Relaxed surfaces of BaLa2Cu2O7 (I4/mmm)

Miller indices refer to the conventional cell with roughly a = 3.9 Å, c = 20.6 Å. A slab's termination, or an adsorbate's site, needn't be the most stable one. Unless it was free, the lattice is the bulk crystal's, which may come from another functional.

A (001) slab (2 Ba, 4 Cu, 4 La and 14 O atoms), relaxed in r2SCAN with the first 4 atoms held:
24
Lattice="5.5146 0 0 0 5.5152 0 0 0 24.0321" pbc="T T F"
La 0 0 11.584
La 2.757 2.758 11.584
O 2.757 0 12.051
O 0 2.758 12.051
O 2.757 0 7.886
O 0 2.758 7.886
Ba 0 0 7.973
Ba 2.757 2.758 7.973
Cu 2.757 0 9.881
Cu 0 2.758 9.881
O 1.379 1.379 9.996
O 4.136 1.379 9.996
O 1.379 4.136 9.996
O 4.136 4.136 9.996
O 0 0 13.926
O 2.757 2.758 13.926
La 2.757 0 14.505
La 0 2.758 14.505
O 1.379 1.379 15.936
O 4.136 1.379 15.936
O 1.379 4.136 15.936
O 4.136 4.136 15.936
Cu 0 0 16.03
Cu 2.757 2.758 16.03

A (103) slab (8 Ba, 16 Cu, 16 La and 56 O atoms), relaxed in r2SCAN:
96
Lattice="7.7992 0 0 1.9504 11.78 0 0 0 29.3396" pbc="T T F"
Ba 7.801 6.955 8.017
O 7.803 4.18 8.421
O 3.896 3.964 8.468
Cu 2.015 4.349 8.759
Cu 5.782 4.345 8.759
O 1.958 11.441 8.842
O 5.839 11.404 8.835
O 1.834 8.716 8.937
O 5.961 8.709 8.942
O 5.908 6.059 9.545
La 3.895 10.083 9.517
La 3.887 1.675 9.616
La 7.808 1.714 9.584
O 1.891 6.059 9.55
La 7.801 10.198 9.723
O 5.855 3.057 10.148
O 1.942 3.067 10.16
Cu 1.953 7.744 10.543
Cu 5.844 7.739 10.541
O 7.798 7.786 10.618
O 3.899 7.92 10.674
O 1.951 0.439 11.026
O 5.847 0.477 11.039
Ba 3.899 5.081 11.244
Ba 7.798 5.003 11.319
O 1.882 9.524 11.719
O 5.918 9.522 11.729
O 3.896 2.177 11.981
O 7.801 2.179 11.968
Cu 1.951 2.279 12.027
Cu 5.846 2.283 12.028
O 5.836 6.845 12.3
O 1.962 6.851 12.307
O 1.963 4.042 12.924
O 5.834 4.039 12.924
La 1.959 11.614 12.862
La 5.84 11.61 12.877
La 3.904 8.222 13.085
La 7.794 8.217 13.075
O 1.947 1.227 13.659
O 5.851 1.218 13.659
Cu 1.953 5.769 13.938
Cu 5.844 5.773 13.94
O 3.898 5.901 14.012
O 7.799 5.89 14.003
O 3.901 10.3 14.293
O 7.796 10.287 14.321
Ba 3.899 3.073 14.66
Ba 7.797 3.06 14.679
O 1.947 7.613 15.046
O 5.851 7.626 15.019
O 3.898 0.243 15.336
O 7.799 0.232 15.327
Cu 1.944 0.363 15.402
Cu 5.852 0.36 15.4
O 1.95 4.906 15.68
O 5.845 4.915 15.681
La 1.944 9.691 16.255
La 5.853 9.695 16.265
O 1.934 2.091 16.416
O 5.862 2.094 16.415
La 3.888 6.299 16.477
La 7.806 6.303 16.463
O 3.885 11.062 17.032
O 7.811 11.068 17.04
Cu 5.851 3.85 17.311
Cu 1.946 3.854 17.313
O 3.895 3.954 17.371
O 7.8 3.956 17.359
O 3.965 8.389 17.62
O 7.729 8.391 17.61
Ba 3.899 1.13 18.02
Ba 7.797 1.052 18.096
O 1.946 5.694 18.314
O 5.85 5.656 18.3
O 1.949 9.992 18.666
O 5.848 10.127 18.722
Cu 3.894 10.169 18.796
Cu 7.802 10.174 18.798
O 1.955 3.066 19.18
O 5.841 3.076 19.192
La 5.846 7.715 19.616
La 7.809 4.458 19.724
O 2.006 0.074 19.789
O 5.789 0.073 19.794
La 3.888 4.419 19.755
La 1.953 7.83 19.822
O 4.014 9.197 20.402
O 7.685 9.203 20.398
O 3.89 6.472 20.497
O 7.808 6.509 20.505
Cu 1.882 1.784 20.58
Cu 5.915 1.788 20.58
O 3.894 1.953 20.919
O 7.801 2.169 20.872
Ba 5.846 10.957 21.323

A (101) slab (6 Ba, 12 Cu, 12 La and 42 O atoms), relaxed in r2SCAN:
72
Lattice="7.7992 0 0 -1.9496 10.4094 0 0 0 27.2918" pbc="T T F"
Ba 0.048 9.383 8.024
O 3.764 1.217 8.231
O 0.151 1.251 8.238
La 5.848 2.325 8.671
La 1.965 2.607 8.895
O -0.077 6.942 9.28
O 1.937 4.906 9.366
O 3.941 6.833 9.45
O 5.851 4.374 9.533
Cu 1.975 6.934 9.503
Cu 5.799 7.147 9.528
O 1.893 8.875 9.656
O 5.898 9.016 9.654
Cu 3.9 0.474 10.147
Cu 0.018 0.52 10.152
O 1.961 0.53 10.2
O 5.851 0.701 10.269
O 0.176 2.561 10.706
O 3.729 2.556 10.705
La -0.052 4.98 10.93
La 3.941 4.948 10.992
O 1.93 6.555 11.42
O 5.857 6.575 11.373
Ba 3.877 8.612 11.646
Ba 0.013 8.58 11.747
O -0.005 0.214 12.104
O 3.91 0.205 12.109
La 1.95 1.79 12.472
La 5.856 1.797 12.477
O 5.829 4.164 12.934
O 1.97 4.16 12.985
O -0.008 6.133 13.237
O 3.9 6.127 13.249
Cu 1.952 6.27 13.294
Cu 5.84 6.286 13.289
O 5.83 8.229 13.637
O 1.967 8.207 13.655
Cu 1.957 10.15 14.003
Cu 5.845 10.166 13.998
O 3.897 10.309 14.042
O 0.006 10.303 14.054
O -0.023 1.867 14.306
O 3.918 1.862 14.358
La -0.002 4.236 14.82
La 3.891 4.23 14.815
O 1.952 5.812 15.187
O 5.837 5.822 15.183
Ba -0.015 7.856 15.545
Ba 3.92 7.824 15.646
O 1.94 9.861 15.919
O 5.868 9.882 15.872
La 5.805 1.079 16.3
La 1.999 1.047 16.361
O 1.772 3.466 16.585
O 6.018 3.471 16.587
O 3.896 5.325 17.022
O -0.013 5.497 17.091
Cu 1.93 5.507 17.14
Cu 5.847 5.553 17.145
O 1.899 7.42 17.638
O 5.904 7.561 17.636
O 3.896 1.652 17.759
Cu 1.999 9.289 17.764
Cu 5.822 9.502 17.789
O 3.857 9.603 17.842
O 0.011 1.12 17.926
O 0.075 9.494 18.011
La -0.018 3.42 18.397
La 3.898 3.702 18.621
O 1.796 4.775 19.054
O 5.982 4.81 19.06
Ba -0.05 7.053 19.268

A (110) slab (4 Ba, 8 Cu, 8 La and 28 O atoms), relaxed in r2SCAN:
48
Lattice="5.5146 0 0 -2.7573 10.2251 0 0 0 26.8304" pbc="T T F"
O 1.549 2.19 8.173
O 1.209 8.037 8.172
Ba 2.759 0.001 9.148
O 0.001 0 9.222
Cu 0.123 1.998 9.282
Cu 2.635 8.228 9.282
La 2.702 3.734 9.414
La 0.056 6.491 9.413
O 0.016 4.118 9.507
O 2.739 6.109 9.508
O 4.139 2.08 10.467
O -1.38 8.145 10.466
O 1.423 2.108 10.799
O 1.335 8.117 10.799
Ba 0 0 11.994
O 2.757 0 11.992
La -0.016 3.671 12.037
O 2.798 4.151 12.021
O -0.041 6.074 12.021
La 2.773 6.554 12.037
Cu 2.788 1.952 12.054
Cu -0.03 8.273 12.054
O 4.179 2.106 13.369
O -1.422 8.12 13.368
O 1.422 2.105 13.462
O 1.335 8.119 13.462
O 0 0 14.839
Ba 2.757 0 14.836
Cu 0.03 1.952 14.777
La 2.741 3.671 14.793
O 0.041 4.152 14.809
O 2.717 6.074 14.809
La 0.016 6.554 14.793
Cu 2.727 8.273 14.777
O 4.18 2.108 16.032
O -1.423 8.117 16.032
O 1.38 2.08 16.364
O 1.376 8.145 16.364
O 2.776 4.117 17.323
O -0.016 6.107 17.324
La -0.056 3.734 17.418
La 2.813 6.491 17.417
Cu 2.879 1.997 17.549
Cu -0.123 8.227 17.548
O 2.756 0 17.609
Ba 2.756 10.224 17.682
O 4.306 2.188 18.659
O -1.549 8.035 18.658
